Relaxed structures from a DFT study of an adlayer of CHC on N-terminated ε-TaN(10-11)

They can include metastable forms and reference structures, such as a clean host or a free molecule. Learned potentials proposed many of the starting structures, and made any amorphous part.

A slab (C12H6N48Ta48), relaxed in rev-vdW-DF2 with the first 56 atoms held:
114
Lattice="10.7408 0 0 0 10.4199 0 0 0 27.5" pbc="T T F"
N 3.712 1.023 6
N 9.083 3.628 6
N 3.712 6.233 6
N 9.083 8.838 6
Ta 5.541 0 6.553
Ta 0.17 2.605 6.553
Ta 5.541 5.21 6.553
Ta 0.17 7.815 6.553
Ta 2.224 0 6.961
N 7.594 0.559 6.961
Ta 7.594 2.605 6.961
N 2.224 3.164 6.961
Ta 2.224 5.21 6.961
N 7.594 5.769 6.961
Ta 7.594 7.815 6.961
N 2.224 8.374 6.961
Ta 9.648 0 7.369
Ta 4.277 2.605 7.369
Ta 9.648 5.21 7.369
Ta 4.277 7.815 7.369
N 0.735 1.023 7.922
N 6.106 3.628 7.922
N 0.735 6.233 7.922
N 6.106 8.838 7.922
N 5.292 1.023 8.447
N 10.662 3.628 8.447
N 5.292 6.233 8.447
N 10.662 8.838 8.447
Ta 7.12 0 9
Ta 1.75 2.605 9
Ta 7.12 5.21 9
Ta 1.75 7.815 9
Ta 3.803 0 9.408
N 9.174 0.559 9.408
Ta 9.174 2.605 9.408
N 3.803 3.164 9.408
Ta 3.803 5.21 9.408
N 9.174 5.769 9.408
Ta 9.174 7.815 9.408
N 3.803 8.374 9.408
Ta 0.486 0 9.816
Ta 5.857 2.605 9.816
Ta 0.486 5.21 9.816
Ta 5.857 7.815 9.816
N 2.315 1.023 10.369
N 7.685 3.628 10.369
N 2.315 6.233 10.369
N 7.685 8.838 10.369
N 6.872 1.023 10.894
N 1.501 3.628 10.894
N 6.872 6.233 10.894
N 1.501 8.838 10.894
Ta 8.7 0 11.447
Ta 3.33 2.605 11.447
Ta 8.7 5.21 11.447
Ta 3.33 7.815 11.447
N 0.008 0.563 11.848
Ta 0.003 2.606 11.844
Ta 5.381 5.198 11.83
Ta 5.381 10.405 11.836
N 5.378 3.156 11.855
N 0.007 5.773 11.86
Ta 0.022 7.808 11.862
N 5.38 8.361 11.857
Ta 7.445 2.61 12.247
Ta 2.059 0.008 12.257
Ta 2.061 5.203 12.259
Ta 7.44 7.798 12.27
N 3.917 1.015 12.805
N 9.275 3.636 12.802
N 3.924 6.222 12.797
N 9.301 8.833 12.832
N 8.418 1.028 13.328
N 3.043 3.627 13.321
N 3.075 8.845 13.302
N 8.399 6.197 13.395
Ta 10.306 0.028 13.918
Ta 4.943 2.585 13.941
Ta 4.939 7.779 13.942
Ta 10.295 5.184 13.958
N 1.547 0.599 14.244
N 6.935 3.096 14.185
N 1.572 5.757 14.245
Ta 1.514 2.611 14.291
Ta 1.659 7.758 14.277
N 6.917 8.354 14.281
Ta 6.892 10.388 14.258
Ta 6.942 5.132 14.372
Ta 3.584 0.135 14.725
Ta 3.631 5.313 14.714
Ta 8.92 8.063 14.743
Ta 8.946 2.635 14.784
N 5.432 0.913 15.119
N 10.732 3.533 15.139
N 5.443 6.142 15.134
N 0.219 8.83 15.276
C 3.33 2.101 15.639
C 3.335 7.285 15.618
C 8.668 9.974 15.594
C 9.758 6.168 15.83
C 9.27 0.762 15.922
C 3.723 3.382 15.928
C 3.645 8.599 15.888
C 7.722 4.209 16.199
C 0.52 9.112 16.545
C 9.293 6.837 16.78
H 9.801 0.837 16.886
C 8.24 3.284 16.893
H 3.799 8.883 16.949
H 4.019 3.636 16.965
C 0.804 9.352 17.707
H 8.378 2.796 17.846
H 9.016 7.206 17.753
H 1.086 9.559 18.716

A slab (C14H7N48Ta48), relaxed in rev-vdW-DF2 with the first 56 atoms held:
117
Lattice="10.7408 0 0 0 10.4199 0 0 0 27.5" pbc="T T F"
N 3.712 1.023 6
N 9.083 3.628 6
N 3.712 6.233 6
N 9.083 8.838 6
Ta 5.541 0 6.553
Ta 0.17 2.605 6.553
Ta 5.541 5.21 6.553
Ta 0.17 7.815 6.553
Ta 2.224 0 6.961
N 7.594 0.559 6.961
Ta 7.594 2.605 6.961
N 2.224 3.164 6.961
Ta 2.224 5.21 6.961
N 7.594 5.769 6.961
Ta 7.594 7.815 6.961
N 2.224 8.374 6.961
Ta 9.648 0 7.369
Ta 4.277 2.605 7.369
Ta 9.648 5.21 7.369
Ta 4.277 7.815 7.369
N 0.735 1.023 7.922
N 6.106 3.628 7.922
N 0.735 6.233 7.922
N 6.106 8.838 7.922
N 5.292 1.023 8.447
N 10.662 3.628 8.447
N 5.292 6.233 8.447
N 10.662 8.838 8.447
Ta 7.12 0 9
Ta 1.75 2.605 9
Ta 7.12 5.21 9
Ta 1.75 7.815 9
Ta 3.803 0 9.408
N 9.174 0.559 9.408
Ta 9.174 2.605 9.408
N 3.803 3.164 9.408
Ta 3.803 5.21 9.408
N 9.174 5.769 9.408
Ta 9.174 7.815 9.408
N 3.803 8.374 9.408
Ta 0.486 0 9.816
Ta 5.857 2.605 9.816
Ta 0.486 5.21 9.816
Ta 5.857 7.815 9.816
N 2.315 1.023 10.369
N 7.685 3.628 10.369
N 2.315 6.233 10.369
N 7.685 8.838 10.369
N 6.872 1.023 10.894
N 1.501 3.628 10.894
N 6.872 6.233 10.894
N 1.501 8.838 10.894
Ta 8.7 0 11.447
Ta 3.33 2.605 11.447
Ta 8.7 5.21 11.447
Ta 3.33 7.815 11.447
N 5.384 3.172 11.85
Ta 5.381 5.21 11.849
N 0.014 5.786 11.836
N 0.007 0.556 11.859
Ta 0.013 2.602 11.856
Ta 0.003 7.825 11.861
N 5.381 8.351 11.866
Ta 5.385 10.398 11.853
Ta 2.056 10.418 12.249
Ta 7.446 2.616 12.256
Ta 2.084 5.212 12.262
Ta 7.428 7.806 12.29
N 3.919 1.01 12.799
N 9.287 3.632 12.825
N 3.888 6.216 12.799
N 9.273 8.849 12.85
N 8.421 1.033 13.287
N 3.085 3.641 13.34
N 8.431 6.258 13.33
N 3.045 8.854 13.285
Ta 4.946 2.601 13.943
Ta 10.281 5.243 13.896
Ta 4.793 7.774 13.892
Ta 10.269 0.051 13.957
N 1.572 0.511 14.242
N 1.52 5.784 14.182
Ta 6.95 0.009 14.317
Ta 1.672 2.491 14.265
N 6.963 3.187 14.257
Ta 6.941 5.183 14.27
Ta 1.624 7.772 14.282
N 6.787 8.267 14.427
Ta 3.64 0.113 14.712
Ta 8.976 2.754 14.742
Ta 9.073 7.981 14.827
Ta 3.377 5.193 15.039
N 5.446 0.942 15.122
N 5.314 6.107 15.228
N 0.248 3.529 15.37
N 0.241 8.738 15.422
C 8.697 9.911 15.538
C 3.288 2.29 15.634
C 8.806 4.765 15.634
C 3.25 7.311 15.607
C 7.181 7.518 15.586
C 8.965 0.843 15.842
C 9.483 5.925 15.922
C 3.711 8.599 15.859
C 4.161 3.341 15.959
C 6.323 6.553 16.092
C 1.045 4.153 16.187
C 0.528 9.245 16.623
H 4.916 3.261 16.756
C 1.953 4.849 16.784
H 9.271 1.061 16.889
H 10.01 6.079 16.88
H 3.995 8.864 16.898
H 6.515 6.047 17.044
C 0.816 9.719 17.708
H 1.985 5.321 17.762
H 1.066 10.128 18.663

A slab (C14H7N48Ta48), relaxed in rev-vdW-DF2 with the first 56 atoms held:
117
Lattice="10.7408 0 0 0 10.4199 0 0 0 27.5" pbc="T T F"
N 3.712 1.023 6
N 9.083 3.628 6
N 3.712 6.233 6
N 9.083 8.838 6
Ta 5.541 0 6.553
Ta 0.17 2.605 6.553
Ta 5.541 5.21 6.553
Ta 0.17 7.815 6.553
Ta 2.224 0 6.961
N 7.594 0.559 6.961
Ta 7.594 2.605 6.961
N 2.224 3.164 6.961
Ta 2.224 5.21 6.961
N 7.594 5.769 6.961
Ta 7.594 7.815 6.961
N 2.224 8.374 6.961
Ta 9.648 0 7.369
Ta 4.277 2.605 7.369
Ta 9.648 5.21 7.369
Ta 4.277 7.815 7.369
N 0.735 1.023 7.922
N 6.106 3.628 7.922
N 0.735 6.233 7.922
N 6.106 8.838 7.922
N 5.292 1.023 8.447
N 10.662 3.628 8.447
N 5.292 6.233 8.447
N 10.662 8.838 8.447
Ta 7.12 0 9
Ta 1.75 2.605 9
Ta 7.12 5.21 9
Ta 1.75 7.815 9
Ta 3.803 0 9.408
N 9.174 0.559 9.408
Ta 9.174 2.605 9.408
N 3.803 3.164 9.408
Ta 3.803 5.21 9.408
N 9.174 5.769 9.408
Ta 9.174 7.815 9.408
N 3.803 8.374 9.408
Ta 0.486 0 9.816
Ta 5.857 2.605 9.816
Ta 0.486 5.21 9.816
Ta 5.857 7.815 9.816
N 2.315 1.023 10.369
N 7.685 3.628 10.369
N 2.315 6.233 10.369
N 7.685 8.838 10.369
N 6.872 1.023 10.894
N 1.501 3.628 10.894
N 6.872 6.233 10.894
N 1.501 8.838 10.894
Ta 8.7 0 11.447
Ta 3.33 2.605 11.447
Ta 8.7 5.21 11.447
Ta 3.33 7.815 11.447
Ta 10.739 2.604 11.841
Ta 5.375 5.2 11.829
N 0.008 0.56 11.852
N 5.377 3.158 11.856
N 0.006 5.773 11.857
Ta 0.025 7.808 11.858
N 5.384 8.366 11.858
Ta 5.393 10.409 11.866
Ta 2.062 0.008 12.26
Ta 7.431 2.613 12.254
Ta 2.061 5.21 12.254
Ta 7.443 7.797 12.269
N 3.923 1.024 12.836
N 9.27 3.634 12.803
N 3.918 6.231 12.792
N 9.303 8.836 12.82
N 8.431 1.027 13.311
N 3.04 3.638 13.299
N 3.078 8.846 13.285
N 8.401 6.193 13.388
Ta 10.307 0.033 13.925
Ta 4.916 2.633 13.944
Ta 4.939 7.808 13.937
Ta 10.305 5.191 13.959
N 6.915 3.102 14.205
N 1.573 5.772 14.234
N 1.531 0.571 14.266
Ta 1.521 2.629 14.308
Ta 1.672 7.763 14.268
N 6.935 8.338 14.293
Ta 6.989 10.373 14.292
Ta 6.93 5.149 14.372
Ta 3.517 0.19 14.717
Ta 3.634 5.314 14.714
Ta 8.95 8.034 14.721
Ta 8.943 2.642 14.766
N 10.73 3.547 15.142
N 5.442 6.167 15.124
N 5.522 0.896 15.342
N 0.252 8.823 15.274
C 3.289 2.108 15.557
C 3.355 7.308 15.621
C 8.702 9.891 15.568
C 9.806 6.176 15.841
C 9.093 0.758 15.899
C 3.651 3.416 15.876
C 3.659 8.621 15.883
C 7.776 4.278 16.171
C 0.528 9.166 16.532
C 5.711 1.104 16.65
C 9.348 6.839 16.795
H 9.451 0.897 16.934
C 8.292 3.372 16.884
H 3.964 3.622 16.92
H 3.807 8.919 16.942
C 0.786 9.478 17.683
H 8.451 2.891 17.836
H 9.064 7.227 17.758
C 5.859 1.234 17.852
H 1.051 9.747 18.682
H 6.003 1.384 18.9

A slab (C14H7N48Ta48), relaxed in rev-vdW-DF2 with the first 56 atoms held:
117
Lattice="10.7408 0 0 0 10.4199 0 0 0 27.5" pbc="T T F"
N 3.712 1.023 6
N 9.083 3.628 6
N 3.712 6.233 6
N 9.083 8.838 6
Ta 5.541 0 6.553
Ta 0.17 2.605 6.553
Ta 5.541 5.21 6.553
Ta 0.17 7.815 6.553
Ta 2.224 0 6.961
N 7.594 0.559 6.961
Ta 7.594 2.605 6.961
N 2.224 3.164 6.961
Ta 2.224 5.21 6.961
N 7.594 5.769 6.961
Ta 7.594 7.815 6.961
N 2.224 8.374 6.961
Ta 9.648 0 7.369
Ta 4.277 2.605 7.369
Ta 9.648 5.21 7.369
Ta 4.277 7.815 7.369
N 0.735 1.023 7.922
N 6.106 3.628 7.922
N 0.735 6.233 7.922
N 6.106 8.838 7.922
N 5.292 1.023 8.447
N 10.662 3.628 8.447
N 5.292 6.233 8.447
N 10.662 8.838 8.447
Ta 7.12 0 9
Ta 1.75 2.605 9
Ta 7.12 5.21 9
Ta 1.75 7.815 9
Ta 3.803 0 9.408
N 9.174 0.559 9.408
Ta 9.174 2.605 9.408
N 3.803 3.164 9.408
Ta 3.803 5.21 9.408
N 9.174 5.769 9.408
Ta 9.174 7.815 9.408
N 3.803 8.374 9.408
Ta 0.486 0 9.816
Ta 5.857 2.605 9.816
Ta 0.486 5.21 9.816
Ta 5.857 7.815 9.816
N 2.315 1.023 10.369
N 7.685 3.628 10.369
N 2.315 6.233 10.369
N 7.685 8.838 10.369
N 6.872 1.023 10.894
N 1.501 3.628 10.894
N 6.872 6.233 10.894
N 1.501 8.838 10.894
Ta 8.7 0 11.447
Ta 3.33 2.605 11.447
Ta 8.7 5.21 11.447
Ta 3.33 7.815 11.447
Ta 0.008 2.591 11.835
N 0.008 5.772 11.846
N 0.01 0.547 11.853
N 5.378 3.163 11.862
Ta 5.387 5.204 11.854
Ta 0.016 7.817 11.866
N 5.387 8.368 11.863
Ta 5.397 10.413 11.88
Ta 2.062 5.211 12.249
Ta 2.052 0.01 12.264
Ta 7.425 2.623 12.259
Ta 7.441 7.806 12.29
N 3.923 1.034 12.841
N 9.282 3.617 12.803
N 3.905 6.228 12.82
N 9.286 8.843 12.834
N 8.438 1.045 13.277
N 3.052 3.64 13.286
N 8.445 6.25 13.339
N 3.05 8.858 13.268
Ta 10.283 0.043 13.947
Ta 10.329 5.183 13.934
Ta 4.832 7.858 13.891
Ta 4.917 2.659 13.955
N 1.534 0.524 14.289
Ta 1.566 2.591 14.283
N 6.925 3.206 14.256
Ta 6.965 5.196 14.282
N 1.563 5.755 14.256
Ta 1.65 7.77 14.277
Ta 7.061 0.002 14.353
N 6.831 8.291 14.447
Ta 3.555 0.205 14.721
Ta 8.977 2.713 14.727
Ta 3.555 5.315 14.727
Ta 9.14 7.938 14.801
N 0.08 3.521 15.11
N 5.39 6.181 15.232
N 5.577 0.942 15.378
N 0.279 8.696 15.442
C 3.308 2.102 15.543
C 8.744 9.86 15.518
C 3.303 7.31 15.62
C 7.248 7.55 15.595
C 8.792 4.755 15.674
C 8.971 0.804 15.809
C 3.587 3.437 15.862
C 3.679 8.616 15.854
C 9.473 5.902 15.96
C 6.393 6.591 16.106
C 5.805 1.365 16.625
C 0.554 9.21 16.641
H 9.233 1.055 16.859
H 3.855 3.65 16.919
H 9.99 6.046 16.924
H 3.854 8.937 16.901
H 6.571 6.074 17.055
C 0.828 9.686 17.728
C 6.024 1.75 17.761
H 1.063 10.092 18.688
H 6.237 2.053 18.763

A slab (C16H8N48Ta48), relaxed in rev-vdW-DF2 with the first 56 atoms held:
120
Lattice="10.7408 0 0 0 10.4199 0 0 0 27.5" pbc="T T F"
N 3.712 1.023 6
N 9.083 3.628 6
N 3.712 6.233 6
N 9.083 8.838 6
Ta 5.541 0 6.553
Ta 0.17 2.605 6.553
Ta 5.541 5.21 6.553
Ta 0.17 7.815 6.553
Ta 2.224 0 6.961
N 7.594 0.559 6.961
Ta 7.594 2.605 6.961
N 2.224 3.164 6.961
Ta 2.224 5.21 6.961
N 7.594 5.769 6.961
Ta 7.594 7.815 6.961
N 2.224 8.374 6.961
Ta 9.648 0 7.369
Ta 4.277 2.605 7.369
Ta 9.648 5.21 7.369
Ta 4.277 7.815 7.369
N 0.735 1.023 7.922
N 6.106 3.628 7.922
N 0.735 6.233 7.922
N 6.106 8.838 7.922
N 5.292 1.023 8.447
N 10.662 3.628 8.447
N 5.292 6.233 8.447
N 10.662 8.838 8.447
Ta 7.12 0 9
Ta 1.75 2.605 9
Ta 7.12 5.21 9
Ta 1.75 7.815 9
Ta 3.803 0 9.408
N 9.174 0.559 9.408
Ta 9.174 2.605 9.408
N 3.803 3.164 9.408
Ta 3.803 5.21 9.408
N 9.174 5.769 9.408
Ta 9.174 7.815 9.408
N 3.803 8.374 9.408
Ta 0.486 0 9.816
Ta 5.857 2.605 9.816
Ta 0.486 5.21 9.816
Ta 5.857 7.815 9.816
N 2.315 1.023 10.369
N 7.685 3.628 10.369
N 2.315 6.233 10.369
N 7.685 8.838 10.369
N 6.872 1.023 10.894
N 1.501 3.628 10.894
N 6.872 6.233 10.894
N 1.501 8.838 10.894
Ta 8.7 0 11.447
Ta 3.33 2.605 11.447
Ta 8.7 5.21 11.447
Ta 3.33 7.815 11.447
N 5.381 3.176 11.845
N 0.013 5.788 11.834
N 0.008 0.553 11.855
Ta 0.01 2.601 11.853
Ta 5.38 5.213 11.854
Ta 0.003 7.826 11.856
N 5.381 8.357 11.873
Ta 5.391 10.405 11.876
Ta 2.061 -0.001 12.248
Ta 7.436 2.619 12.26
Ta 2.083 5.22 12.262
Ta 7.426 7.806 12.291
N 3.921 1.021 12.828
N 9.284 3.628 12.83
N 3.893 6.222 12.812
N 9.273 8.846 12.844
N 8.434 1.032 13.274
N 3.075 3.65 13.332
N 8.431 6.257 13.326
N 3.046 8.852 13.272
Ta 4.922 2.635 13.931
Ta 10.288 5.244 13.896
Ta 4.793 7.79 13.906
Ta 10.268 0.047 13.953
Ta 1.651 2.497 14.244
N 1.522 5.79 14.185
N 1.555 0.51 14.252
N 6.945 3.18 14.269
Ta 6.945 5.184 14.276
Ta 1.634 7.796 14.292
Ta 7.038 10.412 14.328
N 6.8 8.27 14.438
Ta 3.574 0.128 14.707
Ta 8.953 2.759 14.74
Ta 9.091 7.952 14.816
Ta 3.379 5.229 15.017
N 5.334 6.106 15.238
N 5.512 0.928 15.321
N 0.251 3.526 15.363
N 0.241 8.734 15.433
C 8.72 9.887 15.524
C 3.285 2.241 15.597
C 8.806 4.753 15.627
C 3.248 7.301 15.604
C 7.202 7.513 15.59
C 8.944 0.83 15.818
C 3.615 8.629 15.834
C 4.124 3.327 15.929
C 9.484 5.917 15.918
C 6.342 6.551 16.099
C 1.04 4.155 16.183
C 5.761 1.035 16.634
C 0.503 9.237 16.641
H 4.811 3.293 16.787
C 1.97 4.832 16.77
H 9.176 1.063 16.879
H 10.014 6.063 16.875
H 3.826 8.933 16.882
H 6.537 6.045 17.051
C 0.764 9.697 17.738
C 6.003 1.073 17.827
H 2.027 5.279 17.758
H 0.999 10.1 18.699
H 6.232 1.113 18.87

A slab (C16H8N48Ta48), relaxed in rev-vdW-DF2 with the first 56 atoms held:
120
Lattice="10.7408 0 0 0 10.4199 0 0 0 27.5" pbc="T T F"
N 3.712 1.023 6
N 9.083 3.628 6
N 3.712 6.233 6
N 9.083 8.838 6
Ta 5.541 0 6.553
Ta 0.17 2.605 6.553
Ta 5.541 5.21 6.553
Ta 0.17 7.815 6.553
Ta 2.224 0 6.961
N 7.594 0.559 6.961
Ta 7.594 2.605 6.961
N 2.224 3.164 6.961
Ta 2.224 5.21 6.961
N 7.594 5.769 6.961
Ta 7.594 7.815 6.961
N 2.224 8.374 6.961
Ta 9.648 0 7.369
Ta 4.277 2.605 7.369
Ta 9.648 5.21 7.369
Ta 4.277 7.815 7.369
N 0.735 1.023 7.922
N 6.106 3.628 7.922
N 0.735 6.233 7.922
N 6.106 8.838 7.922
N 5.292 1.023 8.447
N 10.662 3.628 8.447
N 5.292 6.233 8.447
N 10.662 8.838 8.447
Ta 7.12 0 9
Ta 1.75 2.605 9
Ta 7.12 5.21 9
Ta 1.75 7.815 9
Ta 3.803 0 9.408
N 9.174 0.559 9.408
Ta 9.174 2.605 9.408
N 3.803 3.164 9.408
Ta 3.803 5.21 9.408
N 9.174 5.769 9.408
Ta 9.174 7.815 9.408
N 3.803 8.374 9.408
Ta 0.486 0 9.816
Ta 5.857 2.605 9.816
Ta 0.486 5.21 9.816
Ta 5.857 7.815 9.816
N 2.315 1.023 10.369
N 7.685 3.628 10.369
N 2.315 6.233 10.369
N 7.685 8.838 10.369
N 6.872 1.023 10.894
N 1.501 3.628 10.894
N 6.872 6.233 10.894
N 1.501 8.838 10.894
Ta 8.7 0 11.447
Ta 3.33 2.605 11.447
Ta 8.7 5.21 11.447
Ta 3.33 7.815 11.447
Ta 5.372 5.199 11.827
N 0.009 0.565 11.859
Ta 0.003 2.612 11.871
N 5.378 3.156 11.854
N 0.005 5.777 11.854
Ta 0.024 7.812 11.859
N 5.384 8.364 11.857
Ta 5.394 10.408 11.863
Ta 2.061 0.009 12.262
Ta 7.431 2.614 12.252
Ta 2.054 5.214 12.255
Ta 7.439 7.801 12.268
N 3.924 1.023 12.824
N 9.271 3.643 12.839
N 3.914 6.228 12.794
N 9.306 8.846 12.822
N 8.428 1.025 13.303
N 3.05 3.635 13.286
N 3.08 8.843 13.278
N 8.39 6.197 13.371
Ta 10.31 0.053 13.943
Ta 4.912 2.626 13.945
Ta 10.286 5.235 13.937
Ta 4.943 7.806 13.935
N 6.896 3.098 14.208
N 1.559 5.772 14.234
N 1.55 0.565 14.272
Ta 1.606 2.615 14.326
Ta 1.679 7.766 14.273
N 6.939 8.326 14.302
Ta 7.001 10.38 14.311
Ta 6.917 5.159 14.36
Ta 3.548 0.163 14.702
Ta 3.621 5.308 14.712
Ta 8.954 8.044 14.714
Ta 8.864 2.633 14.752
N 5.431 6.162 15.126
N 0.015 3.593 15.306
N 0.272 8.83 15.278
N 5.537 0.881 15.368
C 3.309 2.074 15.531
C 3.351 7.299 15.623
C 8.707 9.874 15.553
C 3.598 3.407 15.836
C 9.794 6.199 15.823
C 8.994 0.772 15.885
C 3.663 8.613 15.879
C 7.765 4.299 16.154
C 0.527 9.197 16.533
C 0.376 3.737 16.592
C 5.691 1.117 16.674
C 9.358 6.847 16.796
H 9.279 0.928 16.941
C 8.256 3.374 16.861
H 3.821 3.641 16.899
H 3.809 8.92 16.935
C 0.741 3.831 17.75
C 0.758 9.539 17.681
H 8.394 2.884 17.813
H 9.091 7.239 17.762
C 5.797 1.272 17.878
H 1.004 9.843 18.676
H 1.081 3.928 18.758
H 5.917 1.448 18.924

A slab (C16H8N48Ta48), relaxed in rev-vdW-DF2 with the first 56 atoms held:
120
Lattice="10.7408 0 0 0 10.4199 0 0 0 27.5" pbc="T T F"
N 3.712 1.023 6
N 9.083 3.628 6
N 3.712 6.233 6
N 9.083 8.838 6
Ta 5.541 0 6.553
Ta 0.17 2.605 6.553
Ta 5.541 5.21 6.553
Ta 0.17 7.815 6.553
Ta 2.224 0 6.961
N 7.594 0.559 6.961
Ta 7.594 2.605 6.961
N 2.224 3.164 6.961
Ta 2.224 5.21 6.961
N 7.594 5.769 6.961
Ta 7.594 7.815 6.961
N 2.224 8.374 6.961
Ta 9.648 0 7.369
Ta 4.277 2.605 7.369
Ta 9.648 5.21 7.369
Ta 4.277 7.815 7.369
N 0.735 1.023 7.922
N 6.106 3.628 7.922
N 0.735 6.233 7.922
N 6.106 8.838 7.922
N 5.292 1.023 8.447
N 10.662 3.628 8.447
N 5.292 6.233 8.447
N 10.662 8.838 8.447
Ta 7.12 0 9
Ta 1.75 2.605 9
Ta 7.12 5.21 9
Ta 1.75 7.815 9
Ta 3.803 0 9.408
N 9.174 0.559 9.408
Ta 9.174 2.605 9.408
N 3.803 3.164 9.408
Ta 3.803 5.21 9.408
N 9.174 5.769 9.408
Ta 9.174 7.815 9.408
N 3.803 8.374 9.408
Ta 0.486 0 9.816
Ta 5.857 2.605 9.816
Ta 0.486 5.21 9.816
Ta 5.857 7.815 9.816
N 2.315 1.023 10.369
N 7.685 3.628 10.369
N 2.315 6.233 10.369
N 7.685 8.838 10.369
N 6.872 1.023 10.894
N 1.501 3.628 10.894
N 6.872 6.233 10.894
N 1.501 8.838 10.894
Ta 8.7 0 11.447
Ta 3.33 2.605 11.447
Ta 8.7 5.21 11.447
Ta 3.33 7.815 11.447
N 5.386 8.372 11.848
Ta 5.391 10.414 11.848
N 0.008 0.558 11.857
Ta 0.015 2.602 11.859
N 5.377 3.168 11.868
Ta 5.371 5.219 11.874
N 0.007 5.774 11.875
Ta 0.012 7.812 11.855
Ta 2.061 0.009 12.268
Ta 7.427 2.62 12.269
Ta 2.051 5.23 12.283
Ta 7.43 7.817 12.259
N 3.932 1.022 12.817
N 9.299 3.64 12.835
N 3.883 6.24 12.821
N 9.284 8.842 12.823
N 3.084 8.85 13.241
N 8.436 1.037 13.268
N 3.051 3.625 13.292
N 8.425 6.234 13.287
Ta 10.291 0.034 13.933
Ta 4.889 7.857 13.927
Ta 4.924 2.63 13.952
Ta 10.297 5.264 13.978
N 6.919 8.364 14.239
N 1.52 0.516 14.266
Ta 1.634 2.559 14.316
N 6.921 3.164 14.283
Ta 7.004 5.221 14.35
N 1.591 5.773 14.327
Ta 1.683 7.807 14.333
Ta 7.021 10.379 14.267
Ta 3.562 0.095 14.714
Ta 8.938 2.757 14.712
Ta 3.589 5.153 14.702
Ta 8.953 7.93 14.711
N 5.563 0.976 15.275
N 5.437 6.202 15.34
N 0.176 3.516 15.376
N 0.151 8.759 15.365
C 3.277 1.963 15.545
C 8.674 4.675 15.558
C 8.678 9.901 15.556
C 3.157 8.275 15.703
C 8.996 0.805 15.838
C 8.906 6.028 15.847
C 3.53 3.289 15.86
C 4.357 8.877 15.904
C 5.827 1.321 16.54
C 4.771 6.079 16.469
C 0.371 9.203 16.608
C 0.369 3.857 16.653
H 5.068 8.907 16.734
H 9.183 1.061 16.902
H 3.724 3.493 16.924
H 9.092 6.288 16.911
C 3.662 5.922 17.033
C 6.089 1.654 17.683
C 0.582 9.629 17.729
C 0.537 4.155 17.823
H 2.985 5.884 17.868
H 6.326 1.922 18.689
H 0.803 9.98 18.714
H 0.66 4.382 18.86

A slab (C18H9N48Ta48), relaxed in rev-vdW-DF2 with the first 56 atoms held:
123
Lattice="10.7408 0 0 0 10.4199 0 0 0 27.5" pbc="T T F"
N 3.712 1.023 6
N 9.083 3.628 6
N 3.712 6.233 6
N 9.083 8.838 6
Ta 5.541 0 6.553
Ta 0.17 2.605 6.553
Ta 5.541 5.21 6.553
Ta 0.17 7.815 6.553
Ta 2.224 0 6.961
N 7.594 0.559 6.961
Ta 7.594 2.605 6.961
N 2.224 3.164 6.961
Ta 2.224 5.21 6.961
N 7.594 5.769 6.961
Ta 7.594 7.815 6.961
N 2.224 8.374 6.961
Ta 9.648 0 7.369
Ta 4.277 2.605 7.369
Ta 9.648 5.21 7.369
Ta 4.277 7.815 7.369
N 0.735 1.023 7.922
N 6.106 3.628 7.922
N 0.735 6.233 7.922
N 6.106 8.838 7.922
N 5.292 1.023 8.447
N 10.662 3.628 8.447
N 5.292 6.233 8.447
N 10.662 8.838 8.447
Ta 7.12 0 9
Ta 1.75 2.605 9
Ta 7.12 5.21 9
Ta 1.75 7.815 9
Ta 3.803 0 9.408
N 9.174 0.559 9.408
Ta 9.174 2.605 9.408
N 3.803 3.164 9.408
Ta 3.803 5.21 9.408
N 9.174 5.769 9.408
Ta 9.174 7.815 9.408
N 3.803 8.374 9.408
Ta 0.486 0 9.816
Ta 5.857 2.605 9.816
Ta 0.486 5.21 9.816
Ta 5.857 7.815 9.816
N 2.315 1.023 10.369
N 7.685 3.628 10.369
N 2.315 6.233 10.369
N 7.685 8.838 10.369
N 6.872 1.023 10.894
N 1.501 3.628 10.894
N 6.872 6.233 10.894
N 1.501 8.838 10.894
Ta 8.7 0 11.447
Ta 3.33 2.605 11.447
Ta 8.7 5.21 11.447
Ta 3.33 7.815 11.447
Ta 5.33 5.234 11.762
N 5.384 8.36 11.836
N 0.011 0.54 11.855
Ta 0.013 2.591 11.85
N 5.394 3.209 11.89
N 0.009 5.773 11.857
Ta 0.025 7.802 11.857
Ta 5.395 10.409 11.863
Ta 7.448 2.608 12.279
Ta 2.095 5.221 12.278
Ta 7.434 7.806 12.257
Ta 2.066 10.414 12.252
N 3.906 6.256 12.711
N 3.925 1.014 12.833
N 9.282 3.607 12.81
N 9.29 8.814 12.799
N 8.447 1 13.303
N 3.054 8.817 13.282
N 3.096 3.648 13.402
N 8.282 6.122 13.426
Ta 10.221 5.204 13.911
Ta 4.891 7.82 13.877
Ta 10.314 10.38 13.937
Ta 4.92 2.555 13.978
N 1.493 5.768 14.176
N 1.543 0.491 14.264
Ta 1.583 2.512 14.278
N 6.994 3.241 14.253
N 6.877 8.313 14.273
Ta 7 10.336 14.273
Ta 1.738 7.74 14.394
Ta 3.538 0.045 14.693
Ta 9.001 2.554 14.742
N 5.685 6.062 14.745
Ta 8.91 7.94 14.667
Ta 7.35 5.02 15.172
N 5.514 0.817 15.319
N 0.074 3.52 15.279
Ta 3.076 4.979 15.265
N 0.206 8.685 15.336
C 8.692 9.794 15.545
C 3.333 2.053 15.614
C 3.536 7.181 15.715
C 9.562 5.97 15.759
C 3.561 8.617 15.824
C 9.027 0.668 15.883
C 4.15 3.088 15.991
C 1.173 3.954 15.969
C 5.518 5.798 16.044
C 8.657 6.465 16.549
C 5.737 0.814 16.638
C 8.228 3.327 16.575
C 4.338 6.274 16.639
C 0.422 9.005 16.615
H 3.799 8.983 16.846
H 9.24 0.86 16.949
H 4.708 3.135 16.933
C 1.77 4.691 16.893
C 7.531 4.008 17.361
H 8.435 6.889 17.522
H 4.144 6.264 17.713
C 5.923 0.734 17.84
H 1.388 5.225 17.766
C 0.618 9.278 17.788
H 7.002 4.312 18.246
H 0.822 9.536 18.804
H 6.138 0.702 18.886
